Relaxed structures from a DFT study of these cases:
- a single Rh adatom on W(110), with half a layer of O in threefold hollows (2×1)
- a 2-atom Rh cluster on W(110), with half a layer of O in threefold hollows (2×1)
- a 3-atom Rh cluster on W(110), with half a layer of O in threefold hollows (2×1)

They can include metastable forms and reference structures, such as a clean host or a free molecule. Learned potentials proposed many of the starting structures, and made any amorphous part.

A slab (O8RhW64), relaxed in r2SCAN+rVV10 with the first 32 atoms held:
73
Lattice="10.9511 0 0 -3.6504 10.3248 0 0 0 26.4" pbc="T T F"
W 0.913 1.291 2
W 3.65 1.291 2
W 6.388 1.291 2
W 9.126 1.291 2
W 0 3.872 2
W 2.738 3.872 2
W 5.476 3.872 2
W 8.213 3.872 2
W -0.913 6.453 2
W 1.825 6.453 2
W 4.563 6.453 2
W 7.301 6.453 2
W -1.825 9.034 2
W 0.913 9.034 2
W 3.65 9.034 2
W 6.388 9.034 2
W 0 0 4.235
W 2.738 0 4.235
W 5.476 0 4.235
W 8.213 0 4.235
W -0.913 2.581 4.235
W 1.825 2.581 4.235
W 4.563 2.581 4.235
W 7.301 2.581 4.235
W -1.825 5.162 4.235
W 0.913 5.162 4.235
W 3.65 5.162 4.235
W 6.388 5.162 4.235
W -2.738 7.744 4.235
W 0 7.744 4.235
W 2.738 7.744 4.235
W 5.476 7.744 4.235
W 7.286 6.466 6.448
W 6.362 9.039 6.444
W 0.909 1.293 6.504
W 3.638 1.3 6.501
W 6.373 1.311 6.514
W 9.108 1.303 6.454
W -0.004 3.876 6.495
W 2.726 3.872 6.47
W 5.483 3.903 6.475
W 8.202 3.887 6.455
W -0.918 6.456 6.498
W 1.81 6.463 6.468
W 4.549 6.467 6.497
W -1.843 9.03 6.477
W 0.885 9.046 6.476
W 3.628 9.051 6.498
W 10.835 0.066 8.641
W 8.104 7.815 8.64
W 5.37 0.075 8.738
W 7.329 2.577 8.71
W 4.517 2.716 8.698
W 9.961 2.665 8.653
W 0.949 5.109 8.72
W 3.576 5.236 8.663
W 6.414 5.162 8.699
W 9.043 5.24 8.657
W 0.007 7.703 8.718
W 5.484 7.729 8.708
W 2.631 7.862 8.669
W 4.56 10.307 8.706
W 1.87 2.516 8.76
W -0.939 10.248 8.752
O 1.215 0.827 9.884
O 6.857 0.937 9.881
O 0.44 3.474 9.87
O 6.002 3.567 9.889
O -0.478 6.045 9.85
O 4.98 6.085 9.851
O -1.438 8.585 9.869
O 4.079 8.656 9.864
Rh 3.852 1.348 10.541

A slab (O8RhW64), relaxed in RPBE with the first 32 atoms held:
73
Lattice="10.9511 0 0 -3.6504 10.3248 0 0 0 26.4" pbc="T T F"
W 0.913 1.291 2
W 3.65 1.291 2
W 6.388 1.291 2
W 9.126 1.291 2
W 0 3.872 2
W 2.738 3.872 2
W 5.476 3.872 2
W 8.213 3.872 2
W -0.913 6.453 2
W 1.825 6.453 2
W 4.563 6.453 2
W 7.301 6.453 2
W -1.825 9.034 2
W 0.913 9.034 2
W 3.65 9.034 2
W 6.388 9.034 2
W 0 0 4.235
W 2.738 0 4.235
W 5.476 0 4.235
W 8.213 0 4.235
W -0.913 2.581 4.235
W 1.825 2.581 4.235
W 4.563 2.581 4.235
W 7.301 2.581 4.235
W -1.825 5.162 4.235
W 0.913 5.162 4.235
W 3.65 5.162 4.235
W 6.388 5.162 4.235
W -2.738 7.744 4.235
W 0 7.744 4.235
W 2.738 7.744 4.235
W 5.476 7.744 4.235
W 9.105 1.303 6.496
W -0.005 3.875 6.543
W 2.725 3.873 6.52
W 5.48 3.898 6.523
W 8.2 3.888 6.497
W -0.919 6.456 6.545
W 1.807 6.463 6.511
W 4.548 6.465 6.543
W 7.284 6.467 6.489
W -1.843 9.033 6.524
W 0.883 9.048 6.526
W 3.625 9.05 6.545
W 6.36 9.039 6.484
W 0.908 1.293 6.551
W 3.636 1.301 6.555
W 6.371 1.31 6.563
W 10.825 0.066 8.72
W 9.955 2.672 8.735
W 3.568 5.244 8.747
W 9.038 5.244 8.739
W 8.098 7.82 8.722
W 5.366 0.083 8.838
W 7.321 2.584 8.794
W 4.507 2.71 8.794
W 0.936 5.121 8.807
W 6.402 5.165 8.782
W -0.008 7.714 8.804
W 5.469 7.734 8.79
W 2.625 7.859 8.752
W -0.951 10.264 8.847
W 4.549 10.314 8.788
W 1.855 2.529 8.852
O 1.181 0.827 10.008
O 6.87 0.946 10.011
O 0.432 3.485 10
O 6.012 3.577 10.016
O -0.484 6.053 9.976
O 4.978 6.089 9.975
O -1.453 8.588 9.996
O 4.072 8.66 9.987
Rh 3.849 1.354 10.692

A slab (O8RhW64), relaxed in PBEsol with the first 32 atoms held:
73
Lattice="10.9511 0 0 -3.6504 10.3248 0 0 0 26.4" pbc="T T F"
W 0.913 1.291 2
W 3.65 1.291 2
W 6.388 1.291 2
W 9.126 1.291 2
W 0 3.872 2
W 2.738 3.872 2
W 5.476 3.872 2
W 8.213 3.872 2
W -0.913 6.453 2
W 1.825 6.453 2
W 4.563 6.453 2
W 7.301 6.453 2
W -1.825 9.034 2
W 0.913 9.034 2
W 3.65 9.034 2
W 6.388 9.034 2
W 0 0 4.235
W 2.738 0 4.235
W 5.476 0 4.235
W 8.213 0 4.235
W -0.913 2.581 4.235
W 1.825 2.581 4.235
W 4.563 2.581 4.235
W 7.301 2.581 4.235
W -1.825 5.162 4.235
W 0.913 5.162 4.235
W 3.65 5.162 4.235
W 6.388 5.162 4.235
W -2.738 7.744 4.235
W 0 7.744 4.235
W 2.738 7.744 4.235
W 5.476 7.744 4.235
W 9.106 1.304 6.443
W 8.202 3.889 6.443
W 7.285 6.468 6.435
W 6.361 9.041 6.434
W 0.907 1.294 6.492
W 3.637 1.302 6.494
W 6.371 1.313 6.499
W -0.005 3.875 6.481
W 2.726 3.873 6.463
W 5.483 3.906 6.459
W -0.92 6.455 6.483
W 1.809 6.464 6.457
W 4.546 6.47 6.483
W -1.846 9.029 6.461
W 0.883 9.047 6.465
W 3.624 9.053 6.483
W 10.828 0.069 8.621
W 9.963 2.67 8.633
W 9.045 5.243 8.635
W 3.577 5.252 8.644
W 8.1 7.816 8.619
W 2.629 7.872 8.649
W 5.362 0.09 8.718
W 1.864 2.513 8.742
W 7.322 2.583 8.685
W 4.53 2.742 8.677
W 0.939 5.111 8.693
W 6.406 5.172 8.671
W -0.004 7.703 8.691
W 5.472 7.737 8.682
W -0.963 10.239 8.721
W 4.544 10.312 8.68
O 0.446 3.473 9.849
O -0.473 6.045 9.829
O 4.988 6.092 9.83
O -1.44 8.58 9.85
O 4.079 8.661 9.842
O 1.219 0.825 9.867
O 6.855 0.942 9.859
O 6.013 3.577 9.869
Rh 3.818 1.366 10.487

A slab (O8Rh2W64), relaxed in r2SCAN+rVV10 with the first 32 atoms held:
74
Lattice="10.9511 0 0 -3.6504 10.3248 0 0 0 26.4" pbc="T T F"
W 0.913 1.291 2
W 3.65 1.291 2
W 6.388 1.291 2
W 9.126 1.291 2
W 0 3.872 2
W 2.738 3.872 2
W 5.476 3.872 2
W 8.213 3.872 2
W -0.913 6.453 2
W 1.825 6.453 2
W 4.563 6.453 2
W 7.301 6.453 2
W -1.825 9.034 2
W 0.913 9.034 2
W 3.65 9.034 2
W 6.388 9.034 2
W 0 0 4.235
W 2.738 0 4.235
W 5.476 0 4.235
W 8.213 0 4.235
W -0.913 2.581 4.235
W 1.825 2.581 4.235
W 4.563 2.581 4.235
W 7.301 2.581 4.235
W -1.825 5.162 4.235
W 0.913 5.162 4.235
W 3.65 5.162 4.235
W 6.388 5.162 4.235
W -2.738 7.744 4.235
W 0 7.744 4.235
W 2.738 7.744 4.235
W 5.476 7.744 4.235
W 0.907 1.303 6.513
W 3.635 1.299 6.495
W 6.373 1.307 6.514
W 9.112 1.3 6.484
W -0.014 3.887 6.495
W 2.725 3.89 6.457
W 5.476 3.898 6.484
W 8.201 3.882 6.458
W -0.919 6.453 6.496
W 1.812 6.474 6.453
W 4.55 6.469 6.497
W 7.286 6.461 6.452
W -1.838 9.024 6.463
W 6.363 9.034 6.45
W 0.889 9.05 6.467
W 3.631 9.056 6.496
W 8.111 7.819 8.639
W 7.255 10.312 8.641
W 5.386 0.066 8.728
W 1.83 2.609 8.695
W 7.266 2.603 8.698
W 9.908 2.647 8.713
W 4.445 2.697 8.706
W 0.932 5.15 8.707
W 3.564 5.249 8.658
W 6.398 5.152 8.708
W 9.04 5.197 8.662
W 0.009 7.703 8.698
W 5.482 7.723 8.711
W 2.642 7.87 8.659
W -0.943 10.26 8.75
W 8.201 0.005 8.751
O -0.507 6.055 9.838
O 6.814 0.971 9.907
O 5.928 3.543 9.894
O 0.458 3.563 9.877
O 4.969 6.08 9.853
O -1.399 8.54 9.87
O 4.112 8.641 9.888
O 9.779 0.968 9.979
Rh 1.272 0.995 10.572
Rh 3.913 1.157 10.625

A slab (O8Rh2W64), relaxed in r2SCAN+rVV10 with the first 32 atoms held:
74
Lattice="10.9511 0 0 -3.6504 10.3248 0 0 0 26.4" pbc="T T F"
W 0.913 1.291 2
W 3.65 1.291 2
W 6.388 1.291 2
W 9.126 1.291 2
W 0 3.872 2
W 2.738 3.872 2
W 5.476 3.872 2
W 8.213 3.872 2
W -0.913 6.453 2
W 1.825 6.453 2
W 4.563 6.453 2
W 7.301 6.453 2
W -1.825 9.034 2
W 0.913 9.034 2
W 3.65 9.034 2
W 6.388 9.034 2
W 0 0 4.235
W 2.738 0 4.235
W 5.476 0 4.235
W 8.213 0 4.235
W -0.913 2.581 4.235
W 1.825 2.581 4.235
W 4.563 2.581 4.235
W 7.301 2.581 4.235
W -1.825 5.162 4.235
W 0.913 5.162 4.235
W 3.65 5.162 4.235
W 6.388 5.162 4.235
W -2.738 7.744 4.235
W 0 7.744 4.235
W 2.738 7.744 4.235
W 5.476 7.744 4.235
W 9.117 1.306 6.448
W 8.206 3.888 6.44
W 7.279 6.461 6.43
W 6.361 9.042 6.437
W 0.918 1.28 6.504
W 3.64 1.295 6.513
W 6.387 1.332 6.485
W 0.004 3.865 6.492
W 2.729 3.87 6.479
W 5.477 3.911 6.472
W -0.925 6.441 6.477
W 1.801 6.467 6.484
W 4.534 6.478 6.495
W -1.837 9.021 6.485
W 0.888 9.047 6.521
W 3.626 9.062 6.505
W 10.853 0.061 8.637
W 9.976 2.652 8.643
W 9.027 5.217 8.637
W 8.081 7.793 8.624
W 8.221 0.003 8.697
W 5.426 0.175 8.738
W 7.341 2.606 8.69
W 4.553 2.759 8.7
W 0.944 5.079 8.718
W 6.409 5.183 8.69
W 3.57 5.28 8.67
W 5.46 7.739 8.698
W 2.622 7.882 8.746
W 1.893 2.459 8.774
W -0.037 7.608 8.757
W -0.912 10.161 8.81
O 1.237 0.778 9.908
O 6.946 1.012 9.896
O 0.465 3.43 9.858
O 6.016 3.592 9.886
O -0.517 5.95 9.867
O 4.986 6.096 9.862
O -1.551 8.481 9.907
O 4.124 8.693 9.891
Rh 3.828 1.408 10.519
Rh 1.075 9.007 10.552

A slab (O8Rh2W64), relaxed in RPBE with the first 32 atoms held:
74
Lattice="10.9511 0 0 -3.6504 10.3248 0 0 0 26.4" pbc="T T F"
W 0.913 1.291 2
W 3.65 1.291 2
W 6.388 1.291 2
W 9.126 1.291 2
W 0 3.872 2
W 2.738 3.872 2
W 5.476 3.872 2
W 8.213 3.872 2
W -0.913 6.453 2
W 1.825 6.453 2
W 4.563 6.453 2
W 7.301 6.453 2
W -1.825 9.034 2
W 0.913 9.034 2
W 3.65 9.034 2
W 6.388 9.034 2
W 0 0 4.235
W 2.738 0 4.235
W 5.476 0 4.235
W 8.213 0 4.235
W -0.913 2.581 4.235
W 1.825 2.581 4.235
W 4.563 2.581 4.235
W 7.301 2.581 4.235
W -1.825 5.162 4.235
W 0.913 5.162 4.235
W 3.65 5.162 4.235
W 6.388 5.162 4.235
W -2.738 7.744 4.235
W 0 7.744 4.235
W 2.738 7.744 4.235
W 5.476 7.744 4.235
W 3.633 1.302 6.545
W 9.11 1.301 6.529
W -0.012 3.884 6.543
W 2.724 3.889 6.505
W 5.473 3.893 6.532
W 8.201 3.883 6.503
W -0.92 6.455 6.541
W 1.808 6.475 6.495
W 4.549 6.468 6.543
W 7.283 6.463 6.492
W -1.841 9.031 6.512
W 6.361 9.038 6.497
W 0.885 9.053 6.514
W 3.629 9.055 6.54
W 0.906 1.3 6.561
W 6.373 1.305 6.561
W 10.897 0.003 8.741
W 9.032 5.204 8.741
W 3.555 5.254 8.738
W 8.106 7.819 8.717
W 2.636 7.868 8.739
W 8.19 0.009 8.842
W 5.38 0.073 8.819
W 1.813 2.603 8.794
W 7.257 2.605 8.783
W 9.905 2.638 8.799
W 4.437 2.693 8.802
W 0.916 5.153 8.789
W 6.386 5.158 8.79
W -0.008 7.714 8.781
W 5.468 7.732 8.794
W -0.951 10.277 8.849
O 6.813 0.973 10.034
O 0.456 3.574 10.004
O 5.934 3.554 10.017
O -0.508 6.063 9.96
O 4.965 6.084 9.974
O -1.417 8.54 9.995
O 4.099 8.641 10.013
O 9.743 0.954 10.112
Rh 1.274 0.985 10.728
Rh 3.937 1.146 10.774

A slab (O8Rh2W64), relaxed in PBEsol with the first 32 atoms held:
74
Lattice="10.9511 0 0 -3.6504 10.3248 0 0 0 26.4" pbc="T T F"
W 0.913 1.291 2
W 3.65 1.291 2
W 6.388 1.291 2
W 9.126 1.291 2
W 0 3.872 2
W 2.738 3.872 2
W 5.476 3.872 2
W 8.213 3.872 2
W -0.913 6.453 2
W 1.825 6.453 2
W 4.563 6.453 2
W 7.301 6.453 2
W -1.825 9.034 2
W 0.913 9.034 2
W 3.65 9.034 2
W 6.388 9.034 2
W 0 0 4.235
W 2.738 0 4.235
W 5.476 0 4.235
W 8.213 0 4.235
W -0.913 2.581 4.235
W 1.825 2.581 4.235
W 4.563 2.581 4.235
W 7.301 2.581 4.235
W -1.825 5.162 4.235
W 0.913 5.162 4.235
W 3.65 5.162 4.235
W 6.388 5.162 4.235
W -2.738 7.744 4.235
W 0 7.744 4.235
W 2.738 7.744 4.235
W 5.476 7.744 4.235
W 2.724 3.892 6.446
W 8.202 3.883 6.447
W 1.81 6.477 6.442
W 7.284 6.462 6.44
W 6.359 9.034 6.438
W 0.906 1.303 6.502
W 3.634 1.301 6.488
W 6.371 1.307 6.5
W 9.111 1.301 6.472
W -0.015 3.886 6.481
W 5.475 3.899 6.47
W -0.921 6.453 6.481
W 4.547 6.471 6.482
W -1.841 9.025 6.45
W 0.885 9.053 6.457
W 3.628 9.057 6.481
W 9.039 5.202 8.639
W 3.563 5.263 8.635
W 8.111 7.817 8.615
W 2.643 7.882 8.638
W 7.246 10.311 8.621
W 8.192 0.011 8.731
W 5.379 0.084 8.711
W 1.824 2.612 8.675
W 7.261 2.608 8.671
W 9.914 2.641 8.696
W 4.454 2.714 8.687
W 0.92 5.153 8.678
W 6.389 5.161 8.68
W 0 7.708 8.672
W 5.472 7.73 8.685
W -0.957 10.259 8.731
O -0.5 6.06 9.815
O 4.975 6.086 9.831
O -1.403 8.544 9.846
O 6.821 0.977 9.882
O 9.745 0.96 9.947
O 0.462 3.57 9.855
O 5.934 3.554 9.87
O 4.109 8.645 9.864
Rh 1.246 0.989 10.542
Rh 3.875 1.186 10.578

A slab (O8Rh3W64), relaxed in r2SCAN+rVV10 with the first 32 atoms held:
75
Lattice="10.9511 0 0 -3.6504 10.3248 0 0 0 26.4" pbc="T T F"
W 0.913 1.291 2
W 3.65 1.291 2
W 6.388 1.291 2
W 9.126 1.291 2
W 0 3.872 2
W 2.738 3.872 2
W 5.476 3.872 2
W 8.213 3.872 2
W -0.913 6.453 2
W 1.825 6.453 2
W 4.563 6.453 2
W 7.301 6.453 2
W -1.825 9.034 2
W 0.913 9.034 2
W 3.65 9.034 2
W 6.388 9.034 2
W 0 0 4.235
W 2.738 0 4.235
W 5.476 0 4.235
W 8.213 0 4.235
W -0.913 2.581 4.235
W 1.825 2.581 4.235
W 4.563 2.581 4.235
W 7.301 2.581 4.235
W -1.825 5.162 4.235
W 0.913 5.162 4.235
W 3.65 5.162 4.235
W 6.388 5.162 4.235
W -2.738 7.744 4.235
W 0 7.744 4.235
W 2.738 7.744 4.235
W 5.476 7.744 4.235
W 9.13 1.285 6.448
W 0.907 1.292 6.487
W 3.637 1.302 6.474
W 6.384 1.323 6.459
W -0.026 3.86 6.492
W 2.695 3.901 6.481
W 5.434 3.897 6.488
W 8.187 3.863 6.454
W -0.919 6.43 6.471
W 1.797 6.476 6.515
W 4.527 6.481 6.502
W 7.292 6.459 6.477
W -1.826 9.033 6.481
W 6.389 9.041 6.475
W 0.92 9.054 6.465
W 3.657 9.065 6.483
W -2.691 7.712 8.647
W 8.205 0.065 8.669
W 5.438 0.194 8.678
W 1.835 2.527 8.705
W 9.953 2.54 8.663
W 7.279 2.593 8.706
W 4.478 2.741 8.673
W 8.956 5.125 8.694
W 6.291 5.175 8.682
W -0.009 7.731 8.69
W 5.5 7.761 8.741
W 2.724 7.982 8.742
W -0.871 10.276 8.658
W 7.274 10.318 8.73
W 0.787 5.051 8.781
W 3.462 5.33 8.752
O 1.452 0.863 9.879
O 6.893 0.981 9.907
O 0.431 3.384 9.879
O 8.688 3.486 9.919
O 5.882 3.55 9.876
O 4.993 6.096 9.903
O 6.975 8.643 9.907
O 4.195 8.785 9.901
Rh -1.057 6.408 10.528
Rh 1.728 6.546 10.499
Rh 0.891 9.181 10.52

A slab (O8Rh3W64), relaxed in RPBE with the first 32 atoms held:
75
Lattice="10.9511 0 0 -3.6504 10.3248 0 0 0 26.4" pbc="T T F"
W 0.913 1.291 2
W 3.65 1.291 2
W 6.388 1.291 2
W 9.126 1.291 2
W 0 3.872 2
W 2.738 3.872 2
W 5.476 3.872 2
W 8.213 3.872 2
W -0.913 6.453 2
W 1.825 6.453 2
W 4.563 6.453 2
W 7.301 6.453 2
W -1.825 9.034 2
W 0.913 9.034 2
W 3.65 9.034 2
W 6.388 9.034 2
W 0 0 4.235
W 2.738 0 4.235
W 5.476 0 4.235
W 8.213 0 4.235
W -0.913 2.581 4.235
W 1.825 2.581 4.235
W 4.563 2.581 4.235
W 7.301 2.581 4.235
W -1.825 5.162 4.235
W 0.913 5.162 4.235
W 3.65 5.162 4.235
W 6.388 5.162 4.235
W -2.738 7.744 4.235
W 0 7.744 4.235
W 2.738 7.744 4.235
W 5.476 7.744 4.235
W 0.903 1.292 6.533
W 3.634 1.305 6.517
W 6.383 1.321 6.502
W 9.127 1.288 6.495
W -0.026 3.864 6.541
W 2.692 3.903 6.523
W 5.436 3.895 6.532
W 8.188 3.865 6.499
W -0.923 6.433 6.518
W 7.288 6.459 6.522
W -1.827 9.032 6.524
W 6.387 9.043 6.52
W 0.916 9.055 6.512
W 3.654 9.063 6.532
W 1.792 6.478 6.568
W 4.526 6.481 6.55
W -2.703 7.714 8.732
W -0.879 10.285 8.738
W 8.197 0.064 8.759
W 5.428 0.201 8.761
W 1.822 2.535 8.786
W 9.954 2.548 8.755
W 7.266 2.6 8.795
W 4.466 2.751 8.751
W 8.949 5.128 8.78
W 6.278 5.18 8.769
W 3.464 5.333 8.842
W -0.019 7.735 8.789
W 5.488 7.773 8.829
W 2.703 7.981 8.841
W 7.266 10.321 8.816
W 0.782 5.07 8.874
O 1.455 0.863 10.004
O 6.891 0.986 10.029
O 0.436 3.395 10.009
O 5.867 3.549 9.999
O 8.683 3.481 10.044
O 4.996 6.104 10.033
O 6.98 8.643 10.036
O 4.187 8.787 10.03
Rh -1.084 6.427 10.667
Rh 1.758 6.519 10.666
Rh 0.869 9.196 10.656

A slab (O8Rh3W64), relaxed in PBEsol with the first 32 atoms held:
75
Lattice="10.9511 0 0 -3.6504 10.3248 0 0 0 26.4" pbc="T T F"
W 0.913 1.291 2
W 3.65 1.291 2
W 6.388 1.291 2
W 9.126 1.291 2
W 0 3.872 2
W 2.738 3.872 2
W 5.476 3.872 2
W 8.213 3.872 2
W -0.913 6.453 2
W 1.825 6.453 2
W 4.563 6.453 2
W 7.301 6.453 2
W -1.825 9.034 2
W 0.913 9.034 2
W 3.65 9.034 2
W 6.388 9.034 2
W 0 0 4.235
W 2.738 0 4.235
W 5.476 0 4.235
W 8.213 0 4.235
W -0.913 2.581 4.235
W 1.825 2.581 4.235
W 4.563 2.581 4.235
W 7.301 2.581 4.235
W -1.825 5.162 4.235
W 0.913 5.162 4.235
W 3.65 5.162 4.235
W 6.388 5.162 4.235
W -2.738 7.744 4.235
W 0 7.744 4.235
W 2.738 7.744 4.235
W 5.476 7.744 4.235
W 6.383 1.327 6.444
W 9.127 1.287 6.434
W 8.184 3.864 6.44
W 0.904 1.289 6.474
W 3.636 1.305 6.467
W -0.029 3.859 6.477
W 2.689 3.905 6.471
W 5.431 3.899 6.471
W -0.923 6.427 6.46
W 1.794 6.478 6.505
W 4.523 6.485 6.49
W 7.289 6.46 6.468
W -1.828 9.032 6.468
W 6.389 9.043 6.463
W 0.921 9.058 6.456
W 3.657 9.07 6.467
W 8.202 0.072 8.648
W 9.949 2.538 8.642
W 4.47 2.76 8.65
W -2.691 7.711 8.633
W -0.874 10.27 8.64
W 5.441 0.223 8.662
W 1.825 2.519 8.679
W 7.262 2.606 8.682
W 8.941 5.112 8.675
W 6.271 5.177 8.66
W 3.447 5.355 8.737
W -0.008 7.723 8.652
W 5.494 7.772 8.72
W 2.729 8.02 8.722
W 7.27 10.316 8.708
W 0.757 5.031 8.761
O 1.454 0.858 9.854
O 6.899 0.992 9.886
O 0.428 3.369 9.861
O 8.684 3.477 9.895
O 5.878 3.555 9.858
O 4.986 6.106 9.88
O 6.977 8.643 9.884
O 4.204 8.798 9.886
Rh 1.684 6.573 10.434
Rh -1.061 6.419 10.494
Rh 0.876 9.179 10.475
